Relaxed structures from a DFT study of these cases:
- a regular Si-Si bond with added F near the interface of SiO2 on Si(001)
- a regular Si-Si bond near the interface of SiO2 on Si(001)

They can include metastable forms and reference structures, such as a clean host or a free molecule. Learned potentials proposed many of the starting structures, and made any amorphous part.

A periodic cell (FH6O86Si166, charge -1), relaxed in r2SCAN:
259
Lattice="12.1738 0 0 0 12.1738 0 -0.3008 0.1299 29.8115" pbc="T T T"
O 5.781 6.013 0.028
F 8.864 6.875 0.142
Si 9.348 11.264 0.128
O 3.807 1.406 0.197
O 10.339 10.013 0.391
Si 2.261 0.938 0.542
Si 11.91 7.698 0.515
Si 2.607 8.995 0.458
Si 7.098 10.629 0.623
Si 5.275 1.941 0.723
Si 11.886 3.889 0.74
Si 4.314 5.507 0.674
Si 9.547 3.236 0.923
O 9.952 0.203 1.125
Si 6.689 6.426 1.399
Si 2.349 11.009 1.71
Si 10.898 9.376 1.825
Si 12.068 5.883 1.937
Si 3.505 7.333 1.891
Si 7.134 8.656 1.916
Si 6.096 0.104 1.951
Si 1.095 2.425 1.967
Si 4.777 3.732 2.112
Si 8.332 4.87 2.07
Si 9.665 1.361 2.26
Si 0.483 10.399 3.124
Si 4.175 11.558 3.189
Si 10.193 5.537 3.345
Si 1.711 6.649 3.271
Si 5.337 7.94 3.262
Si 9.021 9.062 3.274
Si 2.891 3.111 3.353
Si 7.796 0.664 3.466
Si 11.571 1.784 3.486
Si 6.599 4.222 3.48
Si 1.083 8.552 4.549
Si 3.528 1.197 4.6
Si 10.857 3.694 4.697
Si 2.338 4.915 4.733
Si 5.972 6.144 4.682
Si 9.61 7.322 4.739
Si 4.721 9.768 4.655
Si 8.432 10.913 4.66
Si 12.102 12.081 4.72
Si 7.171 2.422 4.85
Si 1.752 0.576 6.034
Si 11.477 7.96 6.012
Si 2.892 9.152 5.991
Si 6.572 10.343 6.016
Si 10.235 11.537 6.05
Si 5.303 1.792 6.073
Si 9.049 3.059 6.09
Si 0.499 4.298 6.062
Si 4.177 5.51 6.071
Si 7.778 6.712 6.08
Si 9.655 1.214 7.403
Si 1.119 2.434 7.375
Si 4.746 3.652 7.403
Si 8.416 4.886 7.427
Si 12.074 6.132 7.395
Si 3.532 7.343 7.389
Si 7.182 8.541 7.417
Si 10.849 9.739 7.426
Si 2.324 10.941 7.407
Si 5.969 12.152 7.403
Si 7.806 0.624 8.743
Si 11.474 1.839 8.757
Si 2.931 3.05 8.757
Si 6.579 4.256 8.765
Si 10.253 5.507 8.762
Si 1.724 6.715 8.759
Si 5.362 7.922 8.771
Si 9.015 9.131 8.782
Si 0.497 10.375 8.776
Si 4.149 11.542 8.767
Si 3.542 1.221 10.108
Si 7.216 2.445 10.124
Si 10.881 3.679 10.119
Si 2.347 4.881 10.119
Si 5.965 6.078 10.139
Si 9.616 7.292 10.146
Si 1.097 8.532 10.111
Si 4.761 9.74 10.136
Si 8.416 10.984 10.114
Si -0.099 12.21 10.135
Si 1.727 0.639 11.498
Si 5.376 1.828 11.456
Si 9.044 3.091 11.478
Si 0.548 4.261 11.488
Si 4.148 5.478 11.527
Si 7.793 6.666 11.518
Si 11.456 7.911 11.476
Si 2.925 9.118 11.461
Si 6.59 10.379 11.475
Si 10.236 11.61 11.474
Si 9.663 1.285 12.834
Si -0.051 6.087 12.827
Si 7.17 8.534 12.804
Si 10.814 9.753 12.789
Si 2.313 10.943 12.787
Si 5.979 12.208 12.841
Si 1.17 2.466 12.905
Si 4.793 3.622 12.857
Si 8.429 4.854 12.93
Si 3.513 7.328 12.869
Si 8.973 9.181 14.139
Si 0.483 10.311 14.112
Si 4.123 11.536 14.146
Si 7.814 0.735 14.172
Si 11.48 1.884 14.226
Si 10.339 5.499 14.203
Si 5.355 7.963 14.183
Si 3.04 2.994 14.295
Si 6.563 4.214 14.291
Si 1.721 6.682 14.268
Si 8.356 11.055 15.449
Si -0.112 12.14 15.445
Si 5.965 6.151 15.511
Si 9.709 7.388 15.461
Si 3.579 1.088 15.643
Si 10.911 3.696 15.647
Si 2.502 4.875 15.609
Si 1.039 8.533 15.581
Si 4.755 9.768 15.57
Si 7.143 2.383 15.759
Si 7.932 6.576 16.674
Si 10.263 11.426 16.742
Si 1.768 0.093 16.829
Si 2.815 9.341 16.848
Si 6.425 10.92 16.784
Si 8.882 3.542 16.904
Si 0.678 4.308 16.923
Si 11.241 8.455 16.909
Si 5.532 1.042 17.007
Si 4.294 5.56 17.041
O 8.281 5.051 17.165
O 10.713 9.946 17.288
O 2.308 10.81 17.357
O 0.394 5.778 17.571
H 4.786 4.341 17.752
H 10.013 0.137 17.912
O 7.829 7.611 17.937
O 1.274 0.769 18.229
O 1.042 3.359 18.209
O 3.052 8.411 18.198
O 6.872 10.158 18.185
O 9.239 3.089 18.443
O 11.359 7.838 18.422
Si 4.133 7.29 18.683
Si 11.728 6.33 18.831
Si 7.014 8.677 18.826
O 10.386 5.459 18.985
O 5.523 8.077 18.991
Si 1.601 2.105 19.058
Si 4.624 1.358 19.209
O 3.213 2.206 19.249
Si 9.685 4.144 19.599
O 4.343 12.038 19.826
O 0.465 6.28 20.147
O 5.644 2.148 20.199
O 3.72 6.71 20.173
O 7.826 8.839 20.211
O 8.418 4.646 20.44
O 0.818 1.995 20.472
O 10.779 3.422 20.508
H 2.151 11.04 20.638
O 6.088 5.737 20.803
O 8.037 1.495 21.069
H 2.413 7.998 21.085
Si 3.487 11.422 21.084
O 10.627 0.889 21.169
Si 11.57 2.218 21.204
O 8.744 11.168 21.15
Si 4.731 6.371 21.418
Si 6.585 2.044 21.51
Si 7.29 4.939 21.53
Si 8.142 9.716 21.53
Si 0.572 6.912 21.626
Si 9.138 0.468 21.665
O 1.686 8.076 21.712
O 4.236 10.13 21.71
O 11.316 7.549 22.013
O 6.752 3.531 22.129
O 3.389 0.392 22.231
O 5.094 7.727 22.207
O 6.757 9.844 22.344
O 4.067 5.267 22.389
O 9.231 9.014 22.471
O 5.915 1.077 22.635
O 0.89 5.666 22.608
Si 5.268 9.283 22.609
O 11.826 2.692 22.73
O 7.801 5.86 22.762
Si 4.399 1.152 23.233
O 3.987 2.708 23.218
O 10 4.596 23.19
Si 10.425 8.214 23.171
O 9.044 0.587 23.28
Si 3.943 4.25 23.646
Si 11.046 3.557 23.855
Si 8.979 5.665 23.857
O 9.761 7.056 24.106
O 11.366 9.154 24.103
Si 1.151 5.337 24.161
O 5.014 9.441 24.207
O 2.504 4.492 24.33
O 11.344 0.275 24.41
Si 9.896 0.974 24.592
O 4.32 0.457 24.7
O -0.056 4.402 24.724
O 10.156 2.561 24.761
O 5.089 4.534 24.759
O 1.766 12.033 24.914
O 1.265 6.728 24.96
O 8.407 5.101 25.248
O 4.845 7.073 25.18
Si 5.486 8.53 25.468
Si 0.281 12.185 25.542
O 7.118 8.526 25.583
Si 11.252 9.408 25.709
Si 3.138 0.113 25.758
O 9.139 0.474 25.904
Si 4.999 5.652 25.936
O 9.653 9.497 25.933
O -0.167 10.761 26.203
Si 1.179 7.402 26.43
O 0.351 1.318 26.527
O -0.256 8.159 26.501
Si 8.173 9.305 26.544
O 2.33 8.528 26.57
O 2.945 1.396 26.732
O 3.336 11.01 26.719
Si 7.819 5.105 26.751
O 6.367 5.809 26.777
O 7.544 10.77 26.811
O 3.741 5.284 26.865
O 4.896 9.02 26.892
O 7.505 3.611 27.249
Si 8.316 12.147 27.185
Si 3.4 9.502 27.297
Si 1.579 1.927 27.441
O 1.744 3.549 27.53
O 1.365 6.193 27.504
O 7.255 1.078 27.674
O 8.908 5.895 27.674
Si 2.448 5.002 27.8
O 8.41 8.471 27.911
Si 7.281 2.519 28.419
O 9.335 11.839 28.396
Si 9.219 7.228 28.537
O 1.275 1.229 28.871
O 10.755 7.493 28.933
O 3.168 9.437 28.893
H -0.178 4.21 29.135
H 6.028 10.551 29.178
O 5.888 2.601 29.252
O 2.968 5.105 29.321
O 8.564 2.704 29.374
O 0.85 8.497 29.785

A periodic cell (FH6O86Si166, net moment 1 μB), relaxed in r2SCAN:
259
Lattice="12.1738 0 0 0 12.1738 0 -0.3008 0.1299 29.8115" pbc="T T T"
O 5.955 6.021 0.102
O 1.363 8.658 0.059
Si 9.397 11.146 0.12
O 3.863 1.404 0.197
Si 2.902 9.136 0.475
O 10.467 9.993 0.516
Si 2.338 0.904 0.563
Si 4.473 5.52 0.647
O 11.899 6.622 0.633
Si 5.333 1.923 0.708
Si 11.9 3.671 0.702
Si 7.436 6.571 0.657
Si 7.151 10.527 0.662
Si 9.553 3.205 0.851
O 9.925 0.238 0.977
Si 0.385 7.992 1.19
Si 2.511 11.058 1.787
Si 6.182 0.085 1.936
Si 12.069 5.601 1.95
Si 3.654 7.36 1.857
Si 7.278 8.55 1.947
Si 1.165 2.356 1.983
Si 8.448 4.929 2.001
Si 11.029 9.527 2.001
Si 4.836 3.724 2.088
Si 9.698 1.331 2.187
Si 1.7 6.787 3.107
Si 0.625 10.529 3.217
Si 4.287 11.638 3.242
Si 2.932 3.173 3.336
Si 5.427 7.992 3.302
Si 9.127 9.063 3.346
Si 7.868 0.667 3.446
Si 6.677 4.282 3.403
Si 10.245 5.518 3.404
Si 11.595 1.77 3.457
Si 3.6 1.286 4.621
Si 1.172 8.611 4.566
Si 10.907 3.665 4.709
Si 2.363 5.015 4.661
Si 6.056 6.164 4.681
Si 4.82 9.814 4.661
Si 8.503 10.94 4.682
Si 7.258 2.482 4.783
Si 9.707 7.324 4.782
Si 0.013 12.163 4.784
Si 0.565 4.338 6.029
Si 4.213 5.55 6.026
Si 11.574 7.988 6.032
Si 2.981 9.183 5.997
Si 6.655 10.373 6.039
Si 1.838 0.656 6.066
Si 5.392 1.872 6.052
Si 9.1 3.073 6.095
Si 7.854 6.737 6.091
Si 10.309 11.559 6.068
Si 6.031 0.038 7.392
Si 9.704 1.234 7.413
Si 1.184 2.504 7.384
Si 4.809 3.715 7.391
Si 8.474 4.906 7.436
Si -0.033 6.149 7.396
Si 3.607 7.37 7.388
Si 7.249 8.564 7.435
Si 10.915 9.761 7.438
Si 2.4 10.99 7.402
Si 11.531 1.881 8.748
Si 7.857 0.654 8.753
Si 2.996 3.107 8.756
Si 6.631 4.299 8.772
Si 10.312 5.536 8.762
Si 1.79 6.742 8.754
Si 5.423 7.952 8.782
Si 9.079 9.158 8.795
Si 0.567 10.409 8.77
Si 4.214 11.594 8.763
Si -0.045 0.072 10.122
Si 3.592 1.266 10.102
Si 7.257 2.479 10.124
Si 10.928 3.708 10.119
Si 2.405 4.922 10.127
Si 1.154 8.562 10.102
Si 4.815 9.781 10.129
Si 8.463 11.012 10.118
Si 6.018 6.113 10.152
Si 9.67 7.316 10.15
Si 1.773 0.678 11.488
Si 5.417 1.866 11.459
Si 9.087 3.123 11.474
Si 0.596 4.295 11.482
Si 4.197 5.516 11.536
Si 7.844 6.698 11.524
Si 11.508 7.944 11.469
Si 2.975 9.153 11.454
Si 6.635 10.413 11.475
Si 10.286 11.647 11.465
Si 6.015 0.067 12.838
Si 9.699 1.316 12.831
Si -0.011 6.119 12.82
Si 7.21 8.567 12.802
Si 10.851 9.785 12.777
Si 2.351 10.977 12.776
Si 1.209 2.499 12.897
Si 4.825 3.656 12.861
Si 8.468 4.881 12.928
Si 3.553 7.365 12.87
Si 9.008 9.219 14.133
Si 0.515 10.344 14.098
Si 4.156 11.572 14.138
Si 7.847 0.762 14.17
Si 11.516 1.925 14.217
Si 10.375 5.533 14.195
Si 5.394 7.997 14.179
Si 3.064 3.031 14.297
Si 6.599 4.242 14.285
Si 1.753 6.714 14.264
Si 9.729 7.418 15.447
Si -0.09 12.175 15.423
Si 5.994 6.176 15.496
Si 8.381 11.084 15.454
Si 3.599 1.12 15.634
Si 10.943 3.735 15.642
Si 2.509 4.905 15.618
Si 1.057 8.563 15.568
Si 4.787 9.803 15.557
Si 7.164 2.408 15.751
Si 7.955 6.598 16.666
Si 10.295 11.461 16.734
Si 1.778 0.13 16.816
Si 2.836 9.382 16.816
Si 6.449 10.943 16.794
Si 8.908 3.562 16.882
Si 11.254 8.479 16.898
Si 5.547 1.07 17
Si 0.688 4.346 16.955
Si 4.316 5.59 17.013
O 8.311 5.071 17.144
O 10.752 9.98 17.267
O 2.33 10.848 17.327
O 0.414 5.8 17.64
H 4.803 4.376 17.736
H 10.056 0.173 17.904
O 7.845 7.628 17.928
O 1.256 0.783 18.215
O 1.027 3.369 18.221
O 3.067 8.455 18.16
O 6.884 10.165 18.189
O 9.266 3.09 18.411
O 11.323 7.855 18.405
Si 4.131 7.317 18.638
Si 7.021 8.68 18.829
Si 11.696 6.361 18.864
O 10.369 5.465 19.004
O 5.528 8.078 18.979
Si 1.569 2.108 19.07
Si 4.595 1.363 19.188
O 3.182 2.207 19.256
Si 9.662 4.138 19.592
O 4.309 12.025 19.752
O 3.656 6.705 20.086
O 5.614 2.132 20.186
O 0.375 6.378 20.217
O 7.828 8.818 20.221
O 8.349 4.607 20.38
O 0.767 1.987 20.475
O 10.733 3.414 20.525
H 2.063 11.059 20.463
O 5.992 5.653 20.732
Si 3.403 11.368 20.953
O 7.978 1.454 21.097
H 2.308 8.103 21.087
O 10.576 0.882 21.202
Si 11.523 2.209 21.224
O 8.713 11.138 21.18
Si 4.64 6.316 21.33
Si 6.527 2.02 21.516
Si 7.218 4.905 21.468
O 4.092 10.009 21.505
Si 8.051 9.71 21.553
Si 9.09 0.442 21.695
Si 0.455 7.041 21.684
O 1.635 8.138 21.774
O 11.219 7.747 22.036
O 6.705 3.511 22.12
O 5.048 7.66 22.119
O 3.319 0.27 22.162
O 6.598 9.873 22.234
O 3.908 5.223 22.263
Si 5.131 9.237 22.462
O 5.809 1.075 22.628
O 9.04 9.021 22.613
O 0.677 5.815 22.709
O 7.736 5.86 22.67
O 11.779 2.686 22.752
O 3.784 2.649 23.061
Si 4.267 1.113 23.155
O 9.897 4.533 23.155
Si 10.283 8.233 23.25
O 8.982 0.55 23.31
Si 3.751 4.19 23.5
Si 8.874 5.615 23.793
Si 10.958 3.537 23.862
O 4.8 9.395 24.048
O 9.682 6.979 24.093
O 2.331 4.46 24.207
Si 1.01 5.369 24.213
O 11.167 9.126 24.278
O 11.266 0.247 24.483
O 4.163 0.466 24.64
Si 9.821 0.95 24.626
O 4.901 4.448 24.616
O 10.078 2.538 24.776
O -0.194 4.417 24.758
O 4.725 7.001 25.028
O 1.628 11.932 25.011
O 8.234 5.028 25.148
O 1.208 6.681 25.124
Si 5.347 8.474 25.268
O 6.982 8.543 25.299
Si 0.153 12.121 25.652
Si 3.041 12.265 25.744
Si 4.806 5.572 25.777
O 9.064 0.459 25.946
Si 11.083 9.328 25.894
O 9.491 9.28 26.197
O 11.797 10.73 26.333
Si 7.9 9.219 26.465
O 0.268 1.269 26.629
Si 7.598 4.943 26.62
Si 1.106 7.378 26.584
O 2.867 1.383 26.716
O 3.538 5.253 26.708
O 6.138 5.622 26.671
O 11.841 8.12 26.671
O 2.245 8.525 26.728
O 4.838 8.949 26.728
O 7.393 10.741 26.687
O 3.347 11.004 26.695
O 7.374 3.415 27.076
Si 8.252 12.019 27.18
Si 3.418 9.5 27.266
Si 1.53 1.889 27.487
O 8.537 5.769 27.646
O 1.708 3.512 27.652
O 1.312 6.18 27.674
O 7.255 0.935 27.82
Si 2.414 4.983 27.832
O 7.65 8.33 27.791
O 9.283 11.557 28.343
Si 7.264 2.454 28.366
Si 8.374 7.105 28.561
O 1.307 1.152 28.919
F 9.838 7.608 28.86
O 3.403 9.527 28.887
O 5.901 2.609 29.235
H -0.141 4.189 29.152
H 6.078 10.447 29.222
O 8.555 2.79 29.273
O 3.159 5.131 29.269

A periodic cell (FH6O86Si166, charge +1), relaxed in r2SCAN:
259
Lattice="12.1738 0 0 0 12.1738 0 -0.3008 0.1299 29.8115" pbc="T T T"
O 6.01 6.065 0.101
Si 9.369 11.214 0.109
O 3.82 1.397 0.233
Si 2.472 8.941 0.364
Si 2.265 0.944 0.526
Si 11.707 7.656 0.515
O 10.408 10.025 0.481
Si 4.52 5.564 0.6
Si 7.531 6.634 0.635
Si 7.113 10.563 0.615
Si 5.308 1.929 0.687
Si 11.9 3.94 0.723
Si 9.549 3.276 0.89
O 9.909 0.251 1.033
F 9.679 7.439 1.452
Si 2.333 10.984 1.689
Si 3.533 7.341 1.822
Si 6.129 0.079 1.925
Si 7.19 8.589 1.929
Si 10.876 9.38 1.931
Si 1.107 2.462 1.957
Si 8.411 4.961 2.036
Si 12.098 5.898 2.01
Si 4.826 3.748 2.066
Si 9.671 1.371 2.206
Si 0.523 10.402 3.138
Si 4.189 11.56 3.14
Si 1.779 6.645 3.243
Si 5.322 8.019 3.233
Si 2.928 3.141 3.304
Si 9.011 9.111 3.346
Si 7.814 0.685 3.437
Si 11.577 1.788 3.448
Si 6.644 4.281 3.406
Si 10.241 5.544 3.389
Si 3.555 1.217 4.567
Si 5.989 6.18 4.644
Si 1.136 8.556 4.553
Si 4.752 9.805 4.639
Si 10.88 3.679 4.713
Si 2.362 4.912 4.725
Si 8.439 10.967 4.702
Si 12.121 12.101 4.713
Si 7.209 2.478 4.791
Si 9.643 7.347 4.762
Si 1.777 0.604 6.009
Si 5.336 1.838 6.025
Si 4.199 5.528 6.037
Si 11.518 7.97 6.013
Si 2.933 9.164 5.982
Si 6.588 10.374 6.025
Si 9.063 3.073 6.086
Si 0.523 4.307 6.055
Si 7.799 6.737 6.062
Si 10.264 11.565 6.055
Si 9.67 1.234 7.414
Si 1.144 2.45 7.373
Si 4.775 3.676 7.389
Si 8.426 4.905 7.421
Si -0.074 6.142 7.398
Si 3.565 7.355 7.384
Si 7.199 8.56 7.419
Si 10.88 9.756 7.422
Si 2.354 10.97 7.392
Si 5.978 12.198 7.394
Si 7.819 0.637 8.741
Si 2.957 3.073 8.744
Si 11.494 1.863 8.751
Si 6.599 4.272 8.763
Si 10.27 5.523 8.751
Si 1.752 6.728 8.752
Si 5.386 7.936 8.773
Si 9.041 9.147 8.773
Si 0.526 10.397 8.763
Si 4.165 11.58 8.758
Si -0.079 0.055 10.123
Si 3.558 1.247 10.106
Si 7.23 2.459 10.12
Si 10.896 3.697 10.114
Si 2.367 4.897 10.113
Si 5.985 6.092 10.139
Si 9.634 7.308 10.137
Si 1.122 8.551 10.098
Si 4.779 9.765 10.121
Si 8.432 10.996 10.107
Si 1.74 0.662 11.49
Si 5.391 1.846 11.454
Si 9.061 3.104 11.47
Si 0.566 4.278 11.479
Si 4.167 5.491 11.522
Si 7.814 6.68 11.512
Si 11.476 7.928 11.461
Si 2.943 9.139 11.45
Si 6.605 10.396 11.466
Si 10.254 11.63 11.46
Si 9.677 1.299 12.826
Si -0.035 6.105 12.812
Si 7.182 8.548 12.791
Si 10.829 9.769 12.769
Si 2.328 10.962 12.776
Si 5.994 12.223 12.834
Si 1.184 2.485 12.899
Si 4.805 3.638 12.855
Si 8.443 4.865 12.922
Si 3.53 7.344 12.855
Si 8.986 9.2 14.124
Si 0.493 10.326 14.099
Si 4.136 11.552 14.138
Si 7.827 0.749 14.166
Si 11.493 1.904 14.217
Si 10.357 5.51 14.192
Si 5.37 7.976 14.174
Si 3.05 3.01 14.293
Si 6.578 4.226 14.286
Si 1.735 6.695 14.258
Si 9.719 7.402 15.434
Si 8.366 11.066 15.44
Si -0.105 12.156 15.426
Si 5.974 6.162 15.497
Si 3.592 1.101 15.634
Si 10.927 3.713 15.643
Si 2.509 4.89 15.606
Si 1.046 8.544 15.561
Si 4.771 9.783 15.554
Si 7.149 2.392 15.754
Si 7.944 6.591 16.661
Si 10.275 11.442 16.733
Si 1.773 0.108 16.816
Si 2.826 9.354 16.829
Si 6.439 10.93 16.785
Si 8.893 3.552 16.894
Si 0.688 4.325 16.936
Si 11.245 8.462 16.9
Si 5.538 1.052 17.008
Si 4.306 5.572 17.03
O 8.294 5.064 17.131
O 10.731 9.959 17.258
O 2.317 10.823 17.325
O 0.406 5.791 17.587
H 4.796 4.342 17.722
H 10.027 0.152 17.901
O 7.849 7.629 17.913
O 1.264 0.776 18.207
O 1.049 3.361 18.203
O 3.063 8.422 18.166
O 6.891 10.163 18.176
O 9.24 3.095 18.426
O 11.341 7.84 18.404
Si 4.142 7.303 18.666
Si 11.719 6.339 18.843
Si 7.03 8.68 18.822
O 10.385 5.454 18.975
O 5.536 8.082 18.957
Si 1.592 2.101 19.059
Si 4.614 1.348 19.214
O 3.205 2.195 19.24
Si 9.679 4.141 19.599
O 4.333 12.019 19.8
O 3.714 6.722 20.14
O 5.637 2.136 20.192
O 0.439 6.319 20.166
O 7.837 8.818 20.207
O 8.401 4.641 20.42
O 0.8 1.984 20.463
O 10.769 3.411 20.499
H 2.138 11.012 20.584
O 6.066 5.719 20.782
O 10.606 0.869 21.149
O 8.023 1.484 21.073
H 2.411 7.974 21.11
O 8.722 11.152 21.118
Si 3.47 11.386 21.051
Si 11.548 2.197 21.197
Si 4.708 6.355 21.393
Si 6.571 2.034 21.512
Si 7.272 4.931 21.515
Si 8.129 9.705 21.532
Si 9.12 0.443 21.652
Si 0.546 6.927 21.659
O 4.213 10.087 21.666
O 1.713 8.036 21.77
O 11.314 7.618 22.037
O 6.738 3.525 22.119
O 3.368 0.345 22.205
O 5.077 7.698 22.199
O 4.001 5.243 22.322
O 6.729 9.83 22.316
O 9.207 9.034 22.506
O 5.886 1.07 22.629
O 0.794 5.656 22.63
Si 5.244 9.26 22.585
O 11.789 2.657 22.727
O 7.787 5.858 22.739
O 3.922 2.68 23.15
Si 4.361 1.133 23.202
O 9.977 4.579 23.182
Si 10.401 8.228 23.207
O 9.027 0.529 23.268
Si 3.883 4.223 23.574
Si 11.001 3.52 23.85
Si 8.958 5.654 23.839
O 9.742 7.04 24.102
Si 1.089 5.293 24.168
O 11.312 9.147 24.189
O 4.99 9.431 24.184
O 2.459 4.469 24.284
O 11.312 0.254 24.44
Si 9.856 0.939 24.585
O 4.272 0.46 24.68
O 10.092 2.529 24.743
O -0.094 4.334 24.739
O 5.052 4.508 24.666
O 1.719 12.012 24.944
O 1.181 6.66 25.01
O 4.822 7.052 25.124
O 8.371 5.091 25.226
Si 5.455 8.506 25.436
O 7.082 8.488 25.578
Si 0.238 12.168 25.581
Si 3.106 12.284 25.748
Si 4.959 5.616 25.843
Si 11.204 9.384 25.797
O 9.095 0.443 25.902
O 9.611 9.436 26.057
O -0.223 10.758 26.269
Si 1.143 7.379 26.452
O 2.292 8.519 26.49
O 0.328 1.324 26.55
O 11.896 8.146 26.593
Si 8.102 9.255 26.589
O 2.927 1.399 26.727
Si 7.757 5.053 26.712
O 6.289 5.726 26.743
O 3.325 11.011 26.717
O 3.685 5.251 26.751
O 7.478 10.738 26.804
O 4.847 8.982 26.867
O 7.466 3.529 27.16
Si 3.35 9.483 27.233
Si 8.301 12.078 27.177
Si 1.569 1.937 27.435
O 1.757 3.556 27.61
O 1.396 6.216 27.577
O 8.76 5.842 27.71
O 7.286 1.011 27.76
Si 2.486 5.014 27.791
O 8.214 8.455 27.988
Si 7.294 2.5 28.381
O 9.341 11.705 28.364
Si 8.819 7.131 28.728
O 3.047 9.392 28.83
O 1.28 1.228 28.873
H -0.145 4.284 29.131
O 10.429 7.395 29.053
O 5.9 2.6 29.227
H 6.022 10.496 29.183
O 8.563 2.785 29.34
O 3.173 5.165 29.261
O 0.694 8.435 29.78
